Relaxed structures: Fm-3m Cu(110) on I-42d CdGeAs2(110)

11 cells of Cu(110) on 2 of CdGeAs2(110), with [3-3-2] along [1-10]; the film is strained by +0.7% and −4.8% in the plane and +2.9% along its normal. The learned potential PET-MAD placed the film on the substrate, for up to three pairs of terminations. DFT then relaxed up to 6 Å on each side of the interface, with the rest of the substrate held and the rest of the film rigid, and the same atoms of each slab alone.

The interface (As44Cd22Cu110Ge22), relaxed in r2SCAN+rVV10:
198
Lattice="5.0494 6.7489 0 -9.0204 6.7489 0 0 0 48" pbc="T T F"
As -4.44 6.119 6.59
As 2.595 6.119 6.59
As -0.196 2.528 7.01
As -2.182 9.277 7.01
Cd -4.831 3.675 7.464
Cd 2.204 3.675 7.464
Ge -2.47 6.912 7.516
Ge 4.565 6.912 7.516
As -0.9 5.865 9.013
Cd -5.416 6.717 9.033
Cd 1.619 6.717 9.033
As -2.886 12.614 9.013
Ge -1.026 3.418 9.121
Ge -3.011 10.167 9.121
As -3.326 2.598 9.309
As -5.312 9.347 9.309
As 0.17 2.644 11.134
As -1.815 9.393 11.134
Cd 0.008 0.012 11.27
Ge 2.498 3.364 11.269
Cd -1.978 6.761 11.27
Ge 0.513 10.113 11.269
As -4.446 5.811 11.351
As 2.589 5.811 11.351
As -5.441 9.183 13.241
As 1.594 9.183 13.241
Cd -0.993 3.374 13.362
Ge -5.503 6.749 13.362
Ge 1.532 6.749 13.362
Cd -2.978 10.123 13.362
As -7.821 6.002 13.483
As -0.786 6.002 13.483
As -4.303 6.002 15.348
As 2.732 6.002 15.348
Ge 0 0 15.469
Cd -4.51 3.374 15.469
Cd 2.525 3.374 15.469
Ge -1.985 6.749 15.469
As 0.062 2.434 15.59
As -1.923 9.183 15.59
As -0.93 5.809 17.456
As -2.916 12.557 17.456
Ge -0.993 3.374 17.576
Cd -5.503 6.749 17.576
Cd 1.532 6.749 17.576
Ge -2.978 10.123 17.576
As -3.31 2.628 17.697
As -5.296 9.377 17.697
As 0.207 2.628 19.563
As -1.778 9.377 19.563
Cd 0 0 19.683
Ge -4.51 3.374 19.683
Ge 2.525 3.374 19.683
Cd -1.985 6.749 19.683
As -4.448 5.809 19.804
As 2.587 5.809 19.804
As -5.441 9.183 21.67
As 1.594 9.183 21.67
Cd -0.993 3.374 21.791
Ge -5.503 6.749 21.791
Ge 1.532 6.749 21.791
Cd -2.978 10.123 21.791
As -7.821 6.002 21.912
As -0.786 6.002 21.912
As 2.77 5.94 23.742
Cd -4.578 3.452 23.802
As -4.322 6.052 23.824
Ge 0.001 0.045 23.883
Ge -1.976 6.727 23.913
Cd -6.526 10.059 23.882
As 0.016 2.469 24.024
As -1.93 9.156 23.989
As -2.85 12.544 25.81
As -0.879 5.789 25.903
Cd 1.599 6.798 25.903
Ge -3.098 10.128 25.876
As -3.368 2.665 25.971
Ge -1.041 3.329 26.059
Cd -5.402 6.791 26.146
As -5.396 9.435 26.152
As -1.924 9.505 27.911
As 0.233 2.434 27.966
Ge 0.484 9.846 28.028
Ge 2.443 3.624 28.134
Cd -1.63 6.774 28.203
Cd -3.533 12.989 28.279
As -4.818 5.644 28.54
As 2.109 6.3 28.524
Cu 3.93 7.557 29.845
Cu 0.85 8.16 29.828
Cu -2.087 11.14 29.776
Cu 3.619 4.971 29.895
Cu 0.187 5.66 29.895
Cu -6.475 6.829 29.923
Cu -0.534 3.251 29.985
Cu -3.602 3.83 30.032
Cu -2.717 8.697 29.979
Cu -3.194 6.269 30.118
Cu -5.893 9.26 30.067
Cu 1.029 1.642 31.127
Cu -3.485 12.721 31.09
Cu 1.577 4.093 31.214
Cu 2.14 6.547 31.22
Cu -1.169 7.199 31.186
Cu -0.651 9.626 31.202
Cu -2.346 2.278 31.324
Cu -1.732 4.781 31.315
Cu -5.175 5.304 31.268
Cu -4.004 10.271 31.256
Cu -4.591 7.781 31.351
Cu -0.905 0.73 32.481
Cu -0.34 3.184 32.518
Cu 3.579 5.029 32.502
Cu 0.215 5.65 32.535
Cu -6.607 6.884 32.504
Cu 0.745 8.104 32.516
Cu -2.607 8.709 32.515
Cu -6.028 9.331 32.546
Cu -2.076 11.178 32.481
Cu -3.732 3.826 32.562
Cu -3.172 6.263 32.607
Cu 1.036 1.658 33.808
Cu -2.312 2.273 33.841
Cu 1.611 4.12 33.816
Cu -5.175 5.363 33.808
Cu 2.174 6.575 33.793
Cu -1.202 7.176 33.816
Cu -0.662 9.644 33.799
Cu -4.035 10.24 33.817
Cu -3.484 12.697 33.782
Cu -1.744 4.723 33.854
Cu -4.614 7.799 33.851
Cu -0.912 0.73 35.1
Cu -0.349 3.189 35.113
Cu -3.749 3.814 35.102
Cu 3.576 5.038 35.096
Cu 0.212 5.655 35.112
Cu -3.182 6.262 35.12
Cu -6.579 6.876 35.108
Cu 0.755 8.11 35.099
Cu -2.618 8.714 35.095
Cu -6.014 9.335 35.11
Cu -2.073 11.17 35.094
Cu 1.05 1.662 36.395
Cu -2.329 2.275 36.395
Cu 1.607 4.116 36.395
Cu -1.772 4.729 36.395
Cu -5.15 5.343 36.395
Cu 2.164 6.57 36.395
Cu -1.215 7.183 36.395
Cu -4.593 7.797 36.395
Cu -0.657 9.638 36.395
Cu -4.036 10.251 36.395
Cu -3.479 12.705 36.395
Cu -0.919 0.741 37.668
Cu -0.362 3.195 37.668
Cu -3.74 3.809 37.668
Cu 3.573 5.036 37.668
Cu 0.195 5.649 37.668
Cu -3.183 6.263 37.668
Cu -6.561 6.876 37.668
Cu 0.752 8.104 37.668
Cu -2.626 8.717 37.668
Cu -6.004 9.331 37.668
Cu -2.069 11.171 37.668
Cu 1.05 1.664 38.944
Cu -2.328 2.278 38.944
Cu 1.607 4.119 38.944
Cu -1.771 4.732 38.944
Cu -5.149 5.346 38.944
Cu 2.165 6.573 38.944
Cu -1.214 7.186 38.944
Cu -4.592 7.8 38.944
Cu -0.657 9.64 38.944
Cu -4.035 10.254 38.944
Cu -3.478 12.708 38.944
Cu -0.92 0.741 40.256
Cu -0.363 3.195 40.256
Cu -3.741 3.808 40.256
Cu 3.573 5.036 40.256
Cu 0.195 5.649 40.256
Cu -3.184 6.263 40.256
Cu -6.562 6.876 40.256
Cu 0.752 8.103 40.256
Cu -2.627 8.717 40.256
Cu -6.005 9.33 40.256
Cu -2.069 11.171 40.256
Cu 1.047 1.66 41.453
Cu -2.331 2.273 41.453
Cu 1.604 4.114 41.453
Cu -1.774 4.728 41.453
Cu -5.152 5.341 41.453
Cu 2.161 6.568 41.453
Cu -1.217 7.182 41.453
Cu -4.595 7.795 41.453
Cu -0.66 9.636 41.453
Cu -4.038 10.249 41.453
Cu -3.481 12.703 41.453

The strained slab of Fm-3m Cu(110) alone (Cu110), relaxed in r2SCAN+rVV10:
110
Lattice="5.0494 6.7489 0 -9.0204 6.7489 0 0 0 25.6" pbc="T T F"
Cu -0.922 0.743 7.065
Cu -0.365 3.197 7.065
Cu -3.743 3.81 7.065
Cu 3.571 5.037 7.065
Cu 0.192 5.651 7.065
Cu -3.186 6.264 7.065
Cu -6.564 6.878 7.065
Cu 0.75 8.105 7.065
Cu -2.629 8.719 7.065
Cu -6.007 9.332 7.065
Cu -2.072 11.173 7.065
Cu 1.046 1.663 8.259
Cu -2.332 2.277 8.259
Cu 1.603 4.117 8.259
Cu -1.775 4.731 8.259
Cu -5.153 5.345 8.259
Cu 2.16 6.572 8.259
Cu -1.218 7.185 8.259
Cu -4.596 7.799 8.259
Cu -0.661 9.639 8.259
Cu -4.039 10.253 8.259
Cu -3.482 12.707 8.259
Cu -0.921 0.743 9.589
Cu -0.364 3.197 9.589
Cu -3.742 3.811 9.589
Cu 3.571 5.038 9.589
Cu 0.193 5.652 9.589
Cu -3.185 6.265 9.589
Cu -6.563 6.879 9.589
Cu 0.75 8.106 9.589
Cu -2.628 8.719 9.589
Cu -6.006 9.333 9.589
Cu -2.071 11.173 9.589
Cu 1.046 1.664 10.865
Cu -2.332 2.277 10.865
Cu 1.603 4.118 10.865
Cu -1.775 4.731 10.865
Cu -5.153 5.345 10.865
Cu 2.161 6.572 10.865
Cu -1.218 7.185 10.865
Cu -4.596 7.799 10.865
Cu -0.66 9.64 10.865
Cu -4.039 10.253 10.865
Cu -3.482 12.707 10.865
Cu -0.921 0.743 12.156
Cu -0.364 3.197 12.156
Cu -3.742 3.811 12.156
Cu 3.571 5.038 12.156
Cu 0.193 5.651 12.156
Cu -3.185 6.265 12.156
Cu -6.563 6.878 12.156
Cu 0.75 8.106 12.156
Cu -2.628 8.719 12.156
Cu -6.006 9.333 12.156
Cu -2.071 11.173 12.156
Cu 1.047 1.663 13.44
Cu -2.331 2.277 13.44
Cu 1.604 4.117 13.44
Cu -1.774 4.731 13.44
Cu -5.153 5.345 13.44
Cu 2.161 6.572 13.44
Cu -1.217 7.185 13.44
Cu -4.595 7.799 13.44
Cu -0.66 9.639 13.44
Cu -4.038 10.253 13.44
Cu -3.481 12.707 13.44
Cu -0.922 0.743 14.713
Cu -0.364 3.197 14.713
Cu -3.743 3.81 14.713
Cu 3.571 5.038 14.713
Cu 0.193 5.651 14.713
Cu -3.186 6.265 14.713
Cu -6.564 6.878 14.713
Cu 0.75 8.105 14.713
Cu -2.629 8.719 14.713
Cu -6.007 9.332 14.713
Cu -2.071 11.173 14.713
Cu 1.047 1.666 15.988
Cu -2.331 2.28 15.988
Cu 1.605 4.12 15.988
Cu -1.774 4.734 15.988
Cu -5.152 5.347 15.988
Cu 2.162 6.574 15.988
Cu -1.216 7.188 15.988
Cu -4.595 7.802 15.988
Cu -0.659 9.642 15.988
Cu -4.038 10.256 15.988
Cu -3.481 12.71 15.988
Cu -0.922 0.743 17.3
Cu -0.365 3.197 17.3
Cu -3.744 3.81 17.3
Cu 3.57 5.037 17.3
Cu 0.192 5.651 17.3
Cu -3.186 6.264 17.3
Cu -6.565 6.878 17.3
Cu 0.749 8.105 17.3
Cu -2.629 8.719 17.3
Cu -6.008 9.332 17.3
Cu -2.072 11.173 17.3
Cu 1.044 1.661 18.498
Cu -2.334 2.275 18.498
Cu 1.601 4.116 18.498
Cu -1.777 4.729 18.498
Cu -5.155 5.343 18.498
Cu 2.159 6.57 18.498
Cu -1.22 7.183 18.498
Cu -4.598 7.797 18.498
Cu -0.663 9.638 18.498
Cu -4.041 10.251 18.498
Cu -3.484 12.705 18.498
